Relaxed structures from a DFT study of Bi at the Σ9 (221)[1-10] symmetric tilt grain boundary in fcc Al

They can include metastable forms and reference structures, such as a clean host or a free molecule. Learned potentials proposed many of the starting structures, and made any amorphous part.

A periodic cell (Al159Bi), relaxed in r2SCAN with the first 24 atoms held:
160
Lattice="5.6493 8.4739 0 -5.6493 8.4739 0 0 0 27.4656" pbc="T T T"
Al -1.412 5.202 0.599
Al 1.412 5.202 0.599
Al -1.412 13.676 0.599
Al 1.412 13.676 0.599
Al -2.824 7.484 1.236
Al 0 7.484 1.236
Al 2.824 7.484 1.236
Al 0 15.958 1.236
Al -4.237 9.915 1.793
Al -1.412 9.915 1.793
Al 1.412 9.915 1.793
Al 4.237 9.915 1.793
Al -2.824 5.678 25.673
Al 0 5.678 25.673
Al 2.824 5.678 25.673
Al 0 14.152 25.673
Al -1.412 3.247 26.23
Al 1.412 3.247 26.23
Al -1.412 11.721 26.23
Al 1.412 11.721 26.23
Al 0 0.965 26.867
Al -2.825 9.439 26.867
Al 0 9.439 26.867
Al 2.825 9.439 26.867
Al -0.002 3.747 2.497
Al -2.826 12.222 2.501
Al -0.001 12.222 2.501
Al 2.821 12.221 2.498
Al -1.415 6.111 3.234
Al 1.411 6.113 3.235
Al -1.415 14.588 3.236
Al 1.41 14.587 3.236
Al -0.001 0.023 3.833
Al -2.828 8.496 3.831
Al -0.003 8.496 3.83
Al 2.82 8.498 3.834
Al -1.417 2.355 4.511
Al 1.407 2.357 4.509
Al -1.417 10.83 4.508
Al 1.409 10.831 4.509
Al -2.827 4.703 5.181
Al -0.006 4.702 5.182
Al 2.82 4.704 5.185
Al -0.004 13.179 5.185
Al -4.242 7.084 5.841
Al -1.42 7.081 5.839
Al 1.403 7.085 5.841
Al 4.229 7.089 5.839
Al -0.008 0.966 6.503
Al -2.833 9.443 6.493
Al -0.01 9.442 6.493
Al 2.817 9.441 6.503
Al -1.422 3.317 7.179
Al 1.405 3.32 7.181
Al -1.422 11.803 7.178
Al 1.401 11.793 7.178
Al -2.839 5.657 7.84
Al -0.007 5.657 7.841
Al 2.815 5.668 7.837
Al -0.01 14.141 7.839
Al -4.249 8.04 8.479
Al -1.427 8.04 8.473
Al 1.394 8.042 8.48
Al 4.224 8.047 8.486
Al -2.83 10.402 9.14
Al -0.022 10.403 9.142
Al -0.009 1.932 9.165
Al 2.807 10.407 9.166
Al -1.426 4.246 9.866
Al 1.412 4.257 9.886
Al -1.427 12.734 9.871
Al 1.383 12.73 9.889
Al -2.828 6.629 10.437
Al -0.027 6.632 10.437
Al 2.787 6.654 10.452
Al 0.002 15.124 10.456
Al -4.217 9.01 11.107
Al -1.427 8.981 11.137
Al 1.361 9.01 11.103
Al 4.22 8.998 11.145
Al -0.016 2.807 11.917
Al -2.847 11.255 11.889
Al -0.003 11.254 11.885
Al 2.811 11.282 11.915
Al -1.429 5.249 12.475
Al 1.288 5.277 12.505
Al 1.501 13.754 12.508
Bi -1.432 13.864 12.944
Al -2.807 7.565 13.085
Al -0.057 7.567 13.086
Al 2.671 7.802 13.092
Al 0.118 16.27 13.091
Al 1.434 3.241 14.313
Al -1.419 3.275 14.319
Al 1.379 11.712 14.311
Al -1.417 11.458 14.372
Al -0.021 1.016 15.067
Al -2.883 9.353 15.055
Al 0.046 9.352 15.056
Al 2.837 9.488 15.069
Al -4.26 6.966 15.494
Al -1.421 6.97 15.512
Al 1.42 6.967 15.5
Al 4.229 7.067 15.581
Al -2.842 4.69 16.244
Al 0.004 4.691 16.244
Al 2.838 4.672 16.248
Al -0.025 13.145 16.248
Al 1.415 2.345 17.015
Al -1.419 2.365 17.028
Al -1.419 10.771 17.028
Al 1.396 10.82 17.014
Al -2.834 8.403 17.61
Al -0.003 8.404 17.61
Al 2.813 8.435 17.617
Al 0.002 16.909 17.618
Al -1.416 6.088 18.265
Al 1.414 6.088 18.265
Al -1.416 14.568 18.276
Al 1.401 14.562 18.263
Al -0.002 3.764 18.96
Al -2.827 12.229 18.952
Al -0.011 12.229 18.952
Al 2.815 12.239 18.959
Al -1.416 9.847 19.63
Al -4.241 9.856 19.624
Al 1.406 9.857 19.625
Al 4.232 9.859 19.626
Al -2.828 7.503 20.281
Al -0.003 7.503 20.281
Al 2.821 7.507 20.282
Al -0.002 15.979 20.282
Al 1.41 5.161 20.949
Al 1.408 13.637 20.949
Al -1.415 5.163 20.95
Al -1.416 13.635 20.95
Al -0.001 2.812 21.612
Al -2.825 11.287 21.613
Al -0.002 11.287 21.612
Al 2.823 11.288 21.611
Al -4.237 8.914 22.28
Al -1.411 8.912 22.281
Al 1.412 8.914 22.28
Al 4.238 8.915 22.28
Al -2.826 6.572 22.951
Al -0.002 6.573 22.951
Al 2.823 6.574 22.951
Al -0.003 15.048 22.951
Al -1.412 4.242 23.629
Al 1.412 4.241 23.631
Al -1.413 12.717 23.63
Al 1.412 12.717 23.629
Al 0 1.866 24.228
Al -2.824 10.34 24.228
Al 0.002 10.34 24.226
Al 2.826 10.341 24.226
Al -4.236 7.981 24.966
Al -1.412 7.977 24.965
Al 1.412 7.979 24.964
Al 4.237 7.979 24.966

A periodic cell (Al159Bi), relaxed in r2SCAN with the first 24 atoms held:
160
Lattice="5.6493 8.4739 0 -5.6493 8.4739 0 0 0 27.4656" pbc="T T T"
Al -1.412 5.202 0.599
Al 1.412 5.202 0.599
Al -1.412 13.676 0.599
Al 1.412 13.676 0.599
Al -2.824 7.484 1.236
Al 0 7.484 1.236
Al 2.824 7.484 1.236
Al 0 15.958 1.236
Al -4.237 9.915 1.793
Al -1.412 9.915 1.793
Al 1.412 9.915 1.793
Al 4.237 9.915 1.793
Al -2.824 5.678 25.673
Al 0 5.678 25.673
Al 2.824 5.678 25.673
Al 0 14.152 25.673
Al -1.412 3.247 26.23
Al 1.412 3.247 26.23
Al -1.412 11.721 26.23
Al 1.412 11.721 26.23
Al 0 0.965 26.867
Al -2.825 9.439 26.867
Al 0 9.439 26.867
Al 2.825 9.439 26.867
Al -0.001 3.736 2.497
Al -2.825 12.211 2.498
Al 0 12.211 2.496
Al 2.824 12.209 2.498
Al -1.413 6.092 3.228
Al 1.411 6.096 3.234
Al -1.413 14.569 3.234
Al 1.412 14.566 3.228
Al -2.825 8.471 3.825
Al 0 8.473 3.831
Al 2.823 8.471 3.837
Al 5.646 8.472 3.831
Al -1.415 2.323 4.511
Al 1.408 2.324 4.506
Al -1.411 10.799 4.505
Al 1.412 10.797 4.51
Al -2.824 4.662 5.175
Al -0.002 4.665 5.177
Al 2.823 4.67 5.178
Al 0.002 13.14 5.175
Al -4.242 7.038 5.822
Al -1.413 7.039 5.821
Al 1.409 7.046 5.847
Al 4.233 7.043 5.848
Al -0.007 0.917 6.508
Al -2.828 9.384 6.475
Al 0 9.391 6.507
Al 2.822 9.389 6.513
Al -1.415 3.26 7.18
Al 1.409 3.264 7.164
Al -1.414 11.74 7.162
Al 1.408 11.734 7.178
Al -2.831 5.598 7.822
Al 0 5.597 7.832
Al 2.821 5.61 7.835
Al -0.011 14.07 7.83
Al -4.253 7.951 8.445
Al -1.412 7.952 8.447
Al 1.408 7.98 8.51
Al 4.227 7.981 8.51
Al -2.832 10.294 9.094
Al -0.004 1.868 9.18
Al -0.006 10.341 9.181
Al 2.819 10.332 9.184
Al 1.396 4.185 9.845
Al -1.409 12.659 9.848
Al -1.431 4.191 9.856
Al 1.42 12.665 9.857
Al -2.831 6.548 10.432
Al 0.018 6.518 10.442
Al -0.033 14.994 10.442
Al 2.816 6.54 10.488
Al -4.344 8.78 11.055
Al -1.321 8.776 11.05
Al 1.42 8.933 11.192
Al 4.211 8.935 11.191
Al -0.126 2.811 11.932
Al 0.114 11.29 11.936
Al 2.818 11.256 11.943
Bi -2.828 10.944 12.135
Al -1.446 5.26 12.489
Al 1.364 5.264 12.524
Al -1.378 13.74 12.526
Al 1.43 13.736 12.487
Al -0.02 7.541 13.126
Al 2.814 7.528 13.136
Al -2.835 7.579 13.106
Al -0.001 16.018 13.128
Al -1.438 3.335 14.364
Al 1.429 11.811 14.364
Al 1.321 3.423 14.475
Al -1.327 11.897 14.473
Al -0.007 1.044 14.96
Al -2.831 9.529 15.035
Al -0.007 9.518 14.958
Al 2.817 9.5 14.965
Al -4.237 7.091 15.523
Al -1.429 7.089 15.524
Al 1.398 7.066 15.525
Al 4.234 7.068 15.525
Al -2.831 4.783 16.28
Al -0.042 4.8 16.328
Al 2.82 4.789 16.32
Al 0.03 13.273 16.328
Al -1.424 2.398 16.997
Al 1.397 2.408 17.029
Al -1.414 10.881 17.028
Al 1.406 10.871 16.997
Al -0.006 0.023 17.58
Al -2.831 8.498 17.604
Al -0.007 8.497 17.578
Al 2.818 8.493 17.579
Al -1.425 6.174 18.298
Al 1.405 6.172 18.296
Al -1.414 14.647 18.294
Al 1.415 14.649 18.297
Al -0.013 3.815 18.97
Al -2.832 12.291 18.969
Al -0.001 12.288 18.968
Al 2.818 12.287 18.958
Al -4.246 9.91 19.628
Al -1.417 9.909 19.628
Al 1.407 9.909 19.616
Al 4.231 9.907 19.616
Al -2.829 7.563 20.291
Al -0.004 7.563 20.283
Al 2.82 7.564 20.281
Al -0.004 16.038 20.285
Al -1.418 5.208 20.956
Al 1.407 5.208 20.955
Al -1.415 13.683 20.956
Al 1.41 13.681 20.956
Al -0.004 2.852 21.616
Al -2.827 11.326 21.616
Al 0 11.325 21.615
Al 2.822 11.325 21.611
Al -4.238 8.949 22.282
Al 1.413 8.949 22.278
Al 4.236 8.95 22.279
Al -1.413 8.95 22.282
Al -2.827 6.604 22.953
Al -0.004 6.605 22.951
Al 2.821 6.605 22.95
Al -0.004 15.08 22.95
Al -1.413 4.264 23.631
Al 1.409 4.265 23.631
Al -1.414 12.74 23.632
Al 1.412 12.739 23.631
Al -0.001 1.883 24.227
Al -2.824 10.357 24.228
Al 0 10.357 24.228
Al 2.825 10.357 24.227
Al -4.238 7.99 24.965
Al -1.413 7.988 24.966
Al 1.413 7.99 24.964
Al 4.236 7.989 24.964

A periodic cell (Al159Bi), relaxed in r2SCAN with the first 24 atoms held:
160
Lattice="5.6493 8.4739 0 -5.6493 8.4739 0 0 0 27.4656" pbc="T T T"
Al -1.412 5.202 0.599
Al 1.412 5.202 0.599
Al -1.412 13.676 0.599
Al 1.412 13.676 0.599
Al -2.824 7.484 1.236
Al 0 7.484 1.236
Al 2.824 7.484 1.236
Al 0 15.958 1.236
Al -4.237 9.915 1.793
Al -1.412 9.915 1.793
Al 1.412 9.915 1.793
Al 4.237 9.915 1.793
Al -2.824 5.678 25.673
Al 0 5.678 25.673
Al 2.824 5.678 25.673
Al 0 14.152 25.673
Al -1.412 3.247 26.23
Al 1.412 3.247 26.23
Al -1.412 11.721 26.23
Al 1.412 11.721 26.23
Al 0 0.965 26.867
Al -2.825 9.439 26.867
Al 0 9.439 26.867
Al 2.825 9.439 26.867
Al -0.001 3.738 2.492
Al -2.826 12.21 2.487
Al 0.001 12.214 2.494
Al 2.823 12.214 2.495
Al -1.415 6.098 3.23
Al 1.41 6.098 3.225
Al -1.412 14.572 3.225
Al 1.412 14.573 3.23
Al 0 0.003 3.825
Al -2.827 8.476 3.828
Al -0.003 8.476 3.826
Al 2.824 8.478 3.822
Al -1.415 2.332 4.498
Al 1.41 2.331 4.497
Al -1.416 10.804 4.497
Al 1.409 10.807 4.499
Al -2.826 4.678 5.174
Al -0.002 4.673 5.169
Al 2.823 4.673 5.158
Al -0.001 13.15 5.17
Al 1.406 7.049 5.824
Al 4.235 7.05 5.823
Al -4.24 7.051 5.838
Al -1.419 7.05 5.838
Al -0.001 0.925 6.484
Al -2.83 9.396 6.492
Al -0.011 9.4 6.484
Al 2.817 9.403 6.48
Al 1.409 3.271 7.146
Al -1.421 11.745 7.146
Al -1.418 3.278 7.156
Al 1.405 11.754 7.156
Al -2.833 5.615 7.835
Al -0.008 5.615 7.829
Al 2.816 5.606 7.793
Al -0.007 14.09 7.827
Al 1.4 7.993 8.449
Al 4.23 7.993 8.449
Al -4.246 7.992 8.492
Al -1.423 7.993 8.492
Al 0.004 1.877 9.129
Al -0.026 10.35 9.13
Al 2.815 10.353 9.122
Al -2.835 10.333 9.155
Al -1.419 4.187 9.846
Al 1.4 4.17 9.813
Al -1.421 12.645 9.815
Al 1.399 12.661 9.847
Al 2.814 6.54 10.351
Al -0.012 6.58 10.444
Al -0.012 15.055 10.445
Al -2.836 6.569 10.451
Al 1.348 8.964 11.05
Al 4.276 8.964 11.053
Al -4.235 8.931 11.18
Al -1.439 8.932 11.179
Al -0.023 2.733 11.912
Al -2.836 11.225 11.909
Al 0.003 11.206 11.914
Al 2.814 11.222 11.88
Al 1.343 5.113 12.368
Al -1.439 5.167 12.448
Al -1.365 13.586 12.372
Al 1.416 13.64 12.449
Al -2.838 7.459 13.125
Al -0.144 7.47 13.128
Al 0.114 15.94 13.133
Bi 2.807 7.568 13.206
Al -1.42 3.257 14.33
Al 1.41 3.292 14.327
Al 1.414 11.73 14.33
Al -1.413 11.764 14.328
Al -0.003 0.986 14.979
Al -2.828 9.47 14.95
Al -0.005 9.459 14.982
Al 2.822 9.554 15.202
Al -4.225 7.051 15.566
Al -1.435 7.05 15.565
Al 1.344 7.08 15.732
Al 4.295 7.081 15.728
Al -2.828 4.73 16.254
Al -0.007 4.736 16.254
Al 2.821 4.758 16.262
Al 0.001 13.21 16.254
Al 1.415 2.385 16.985
Al -1.425 10.858 16.985
Al -1.389 2.411 17.052
Al 1.38 10.884 17.051
Al 0.018 0.027 17.638
Al -2.828 8.485 17.595
Al -0.026 8.503 17.64
Al 2.822 8.488 17.691
Al -1.414 6.141 18.284
Al 1.407 6.134 18.332
Al -1.41 14.609 18.331
Al 1.41 14.616 18.284
Al 0.006 3.806 18.968
Al -2.828 12.27 18.953
Al -0.012 12.278 18.97
Al 2.821 12.283 18.969
Al -4.233 9.908 19.63
Al -1.423 9.908 19.631
Al 1.404 9.908 19.654
Al 4.239 9.907 19.652
Al -2.828 7.548 20.284
Al -0.007 7.549 20.298
Al 2.823 7.548 20.317
Al 0.004 16.023 20.297
Al -1.412 5.199 20.961
Al 1.413 5.194 20.973
Al -1.416 13.667 20.973
Al 1.41 13.673 20.96
Al 0.004 2.848 21.623
Al -2.824 11.32 21.62
Al -0.002 11.321 21.624
Al 2.825 11.324 21.623
Al -4.233 8.941 22.285
Al -1.412 8.943 22.285
Al 1.411 8.941 22.295
Al 4.241 8.941 22.294
Al -2.826 6.599 22.955
Al -0.003 6.598 22.959
Al 2.823 6.597 22.966
Al 0 15.071 22.959
Al -1.413 4.263 23.636
Al 1.412 4.259 23.639
Al -1.413 12.732 23.64
Al 1.412 12.735 23.634
Al 0.003 1.879 24.233
Al -2.823 10.353 24.231
Al -0.001 10.354 24.233
Al 2.826 10.354 24.232
Al -4.235 7.986 24.968
Al -1.413 7.986 24.968
Al 1.412 7.985 24.973
Al 4.238 7.984 24.972

A periodic cell (Al159Bi), relaxed in r2SCAN with the first 24 atoms held:
160
Lattice="5.6493 8.4739 0 -5.6493 8.4739 0 0 0 27.4656" pbc="T T T"
Al -1.412 5.202 0.599
Al 1.412 5.202 0.599
Al -1.412 13.676 0.599
Al 1.412 13.676 0.599
Al -2.824 7.484 1.236
Al 0 7.484 1.236
Al 2.824 7.484 1.236
Al 0 15.958 1.236
Al -4.237 9.915 1.793
Al -1.412 9.915 1.793
Al 1.412 9.915 1.793
Al 4.237 9.915 1.793
Al -2.824 5.678 25.673
Al 0 5.678 25.673
Al 2.824 5.678 25.673
Al 0 14.152 25.673
Al -1.412 3.247 26.23
Al 1.412 3.247 26.23
Al -1.412 11.721 26.23
Al 1.412 11.721 26.23
Al 0 0.965 26.867
Al -2.825 9.439 26.867
Al 0 9.439 26.867
Al 2.825 9.439 26.867
Al -0.002 3.744 2.497
Al -2.828 12.22 2.499
Al 0 12.22 2.501
Al 2.825 12.218 2.499
Al -1.413 6.109 3.234
Al 1.412 6.11 3.237
Al -1.414 14.584 3.238
Al 1.41 14.583 3.238
Al -0.003 0.016 3.837
Al -2.828 8.488 3.834
Al -0.001 8.489 3.835
Al 2.824 8.49 3.836
Al -1.416 2.343 4.51
Al 1.405 2.345 4.505
Al -1.416 10.822 4.503
Al 1.413 10.82 4.508
Al -2.825 4.696 5.178
Al -0.004 4.695 5.177
Al 2.821 4.696 5.184
Al -0.002 13.169 5.184
Al -1.418 7.078 5.845
Al -4.241 7.074 5.854
Al 1.406 7.075 5.853
Al 4.231 7.076 5.854
Al -0.002 0.945 6.515
Al -2.831 9.425 6.492
Al -0.004 9.426 6.493
Al 2.814 9.418 6.515
Al -1.42 3.293 7.168
Al 1.4 3.3 7.167
Al -1.418 11.779 7.165
Al 1.408 11.773 7.168
Al -2.829 5.642 7.824
Al -0.011 5.641 7.827
Al 2.813 5.65 7.845
Al -0.005 14.124 7.842
Al -4.238 8.031 8.525
Al -1.423 8.016 8.477
Al 1.39 8.031 8.529
Al 4.226 8.023 8.512
Al -2.859 10.392 9.139
Al 0.011 10.393 9.144
Al -0.019 1.899 9.174
Al 2.826 10.373 9.174
Al -1.422 4.22 9.843
Al 1.385 4.234 9.822
Al -1.424 12.694 9.849
Al 1.42 12.712 9.826
Al -2.863 6.569 10.457
Al 0.015 6.564 10.452
Al 2.824 6.597 10.469
Al -0.027 15.069 10.468
Al -4.357 8.956 11.223
Al 1.511 8.97 11.226
Al 4.226 8.961 11.217
Bi -1.422 9.036 11.574
Al -0.038 2.82 11.907
Al 2.839 11.293 11.91
Al -2.935 11.447 11.889
Al 0.091 11.442 11.889
Al -1.425 5.216 12.46
Al 1.406 5.223 12.461
Al -1.425 13.71 12.497
Al 1.394 13.697 12.464
Al 2.825 7.483 13.157
Al -0.028 15.959 13.155
Al -2.934 7.33 13.316
Al 0.081 7.325 13.324
Al 1.403 3.242 14.324
Al -1.415 3.256 14.325
Al -1.415 11.7 14.307
Al 1.415 11.713 14.323
Al -0.007 0.969 14.987
Al -2.837 9.428 15.007
Al 0.001 9.426 15.007
Al 2.826 9.444 14.986
Al -4.286 7.022 15.628
Al -1.42 7.033 15.616
Al 1.449 7.023 15.631
Al 4.23 7.011 15.55
Al -2.832 4.71 16.244
Al -0.001 4.71 16.245
Al 2.826 4.691 16.238
Al -0.011 13.165 16.238
Al 1.404 2.347 16.992
Al -1.417 2.354 16.988
Al -1.417 10.819 16.994
Al 1.411 10.821 16.992
Al -2.833 8.453 17.619
Al 0.001 8.452 17.618
Al 2.831 8.456 17.61
Al 5.636 8.455 17.61
Al -1.415 6.106 18.286
Al 1.414 6.104 18.288
Al -1.415 14.579 18.271
Al 1.406 14.578 18.288
Al -0.004 3.771 18.944
Al -2.829 12.242 18.94
Al -0.003 12.242 18.941
Al 2.82 12.245 18.945
Al -4.243 9.873 19.619
Al -1.416 9.873 19.62
Al 1.411 9.873 19.619
Al 4.234 9.877 19.621
Al -2.828 7.52 20.283
Al -0.001 7.521 20.282
Al 2.825 7.52 20.28
Al -0.004 15.994 20.28
Al -1.413 13.644 20.947
Al -1.413 5.172 20.95
Al 1.411 5.17 20.952
Al 1.41 13.644 20.952
Al 0 2.825 21.608
Al -2.824 11.298 21.606
Al -0.001 11.298 21.607
Al 2.825 11.299 21.608
Al -4.236 8.924 22.277
Al -1.411 8.924 22.277
Al 1.414 8.924 22.277
Al 4.239 8.924 22.278
Al -2.826 6.582 22.95
Al 0 6.581 22.949
Al 2.825 6.582 22.949
Al -0.002 15.055 22.95
Al -1.412 4.247 23.629
Al 1.412 4.247 23.629
Al -1.411 12.721 23.629
Al 1.411 12.722 23.63
Al 0.001 1.871 24.225
Al -2.823 10.345 24.226
Al 0.002 10.345 24.225
Al 2.827 10.346 24.225
Al -4.237 7.98 24.962
Al -1.412 7.98 24.963
Al 1.413 7.981 24.961
Al 4.238 7.981 24.964

A periodic cell (Al159Bi), relaxed in r2SCAN with the first 24 atoms held:
160
Lattice="5.6493 8.4739 0 -5.6493 8.4739 0 0 0 27.4656" pbc="T T T"
Al -1.412 5.202 0.599
Al 1.412 5.202 0.599
Al -1.412 13.676 0.599
Al 1.412 13.676 0.599
Al -2.824 7.484 1.236
Al 0 7.484 1.236
Al 2.824 7.484 1.236
Al 0 15.958 1.236
Al -4.237 9.915 1.793
Al -1.412 9.915 1.793
Al 1.412 9.915 1.793
Al 4.237 9.915 1.793
Al -2.824 5.678 25.673
Al 0 5.678 25.673
Al 2.824 5.678 25.673
Al 0 14.152 25.673
Al -1.412 3.247 26.23
Al 1.412 3.247 26.23
Al -1.412 11.721 26.23
Al 1.412 11.721 26.23
Al 0 0.965 26.867
Al -2.825 9.439 26.867
Al 0 9.439 26.867
Al 2.825 9.439 26.867
Al -0.001 3.734 2.492
Al -2.825 12.207 2.496
Al -0.004 12.209 2.498
Al 2.821 12.206 2.488
Al -1.413 6.085 3.221
Al 1.411 6.093 3.23
Al -1.414 14.571 3.23
Al 1.411 14.567 3.23
Al -2.829 8.474 3.821
Al 0 8.473 3.818
Al 2.823 8.469 3.833
Al 5.645 8.47 3.832
Al -1.416 2.326 4.506
Al 1.405 2.326 4.506
Al -1.417 10.803 4.511
Al 1.412 10.799 4.503
Al -2.828 4.664 5.167
Al -0.001 4.663 5.169
Al 2.822 4.67 5.17
Al -0.001 13.144 5.17
Al -4.251 7.03 5.838
Al -1.418 7.029 5.806
Al 1.414 7.03 5.835
Al 4.233 7.049 5.837
Al -0.01 0.92 6.5
Al -2.837 9.377 6.467
Al 0 9.378 6.469
Al 2.82 9.393 6.502
Al -1.419 3.272 7.171
Al 1.414 3.275 7.17
Al -1.42 11.741 7.166
Al 1.394 11.748 7.173
Al -2.824 5.599 7.823
Al -0.01 5.597 7.824
Al 2.832 5.599 7.843
Al -0.02 14.075 7.843
Al -1.421 7.941 8.411
Al -4.254 7.956 8.444
Al 1.412 7.954 8.443
Al 4.229 7.986 8.501
Al -2.854 10.289 9.094
Al 0.011 10.285 9.091
Al -0.013 1.883 9.155
Al 2.822 10.354 9.159
Al -1.418 4.189 9.89
Al 1.368 4.209 9.854
Al 1.446 12.692 9.859
Al 0.001 6.548 10.444
Al -2.839 6.552 10.444
Al 2.83 6.598 10.481
Al -0.022 15.07 10.489
Bi -1.412 12.379 10.736
Al -1.42 8.812 10.989
Al -4.281 8.893 11.029
Al 1.443 8.893 11.024
Al 4.231 9.025 11.171
Al 0.078 2.798 11.951
Al 2.739 11.268 11.955
Al -1.413 5.265 12.498
Al 1.437 5.297 12.511
Al 1.389 13.775 12.514
Al 0.031 10.446 12.581
Al -2.869 10.461 12.572
Al -2.827 7.609 13.1
Al -0.009 7.604 13.1
Al 2.778 7.686 13.092
Al 0.039 16.167 13.094
Al -1.409 13.959 13.226
Al -1.419 3.335 14.34
Al 1.39 3.399 14.397
Al 1.422 11.866 14.395
Al -1.413 11.715 14.513
Al -0.004 1.064 15.003
Al 2.816 9.539 14.999
Al -2.852 9.45 15.102
Al 0.016 9.445 15.104
Al -4.241 7.059 15.517
Al -1.419 7.054 15.524
Al 1.406 7.053 15.516
Al 4.231 7.128 15.537
Al -2.82 4.777 16.293
Al -0.016 4.778 16.293
Al 2.826 4.791 16.301
Al -0.013 13.266 16.302
Al -1.423 2.406 17.013
Al 1.403 2.413 17.021
Al 1.405 10.883 17.022
Al -1.421 10.86 17.059
Al -0.002 0.017 17.6
Al -2.831 8.469 17.64
Al -0.005 8.469 17.642
Al 2.813 8.492 17.599
Al -1.417 6.152 18.303
Al 1.408 6.157 18.293
Al -1.418 14.641 18.29
Al 1.408 14.63 18.296
Al -0.009 3.81 18.972
Al -2.834 12.283 18.972
Al -0.003 12.283 18.973
Al 2.82 12.285 18.973
Al -4.246 9.906 19.636
Al 1.411 9.905 19.636
Al 4.232 9.902 19.627
Al -1.418 9.898 19.657
Al -2.832 7.55 20.302
Al -0.002 7.55 20.301
Al 2.821 7.556 20.288
Al -0.005 16.029 20.289
Al -1.417 5.2 20.964
Al 1.409 5.203 20.96
Al -1.415 13.679 20.957
Al 1.408 13.677 20.961
Al -0.003 2.847 21.621
Al -2.828 11.322 21.626
Al -0.002 11.321 21.626
Al 2.825 11.319 21.621
Al -4.239 8.942 22.289
Al -1.412 8.941 22.292
Al 1.412 8.943 22.287
Al 4.237 8.943 22.286
Al -2.83 6.598 22.959
Al -0.003 6.6 22.959
Al 2.822 6.6 22.957
Al -0.005 15.074 22.956
Al -1.412 4.262 23.635
Al 1.411 4.261 23.636
Al -1.413 12.737 23.633
Al 1.412 12.736 23.633
Al 0.001 1.88 24.232
Al -2.825 10.353 24.233
Al 0.001 10.352 24.233
Al 2.826 10.354 24.231
Al -4.239 7.985 24.971
Al -1.413 7.985 24.973
Al 1.412 7.986 24.969
Al 4.236 7.986 24.969
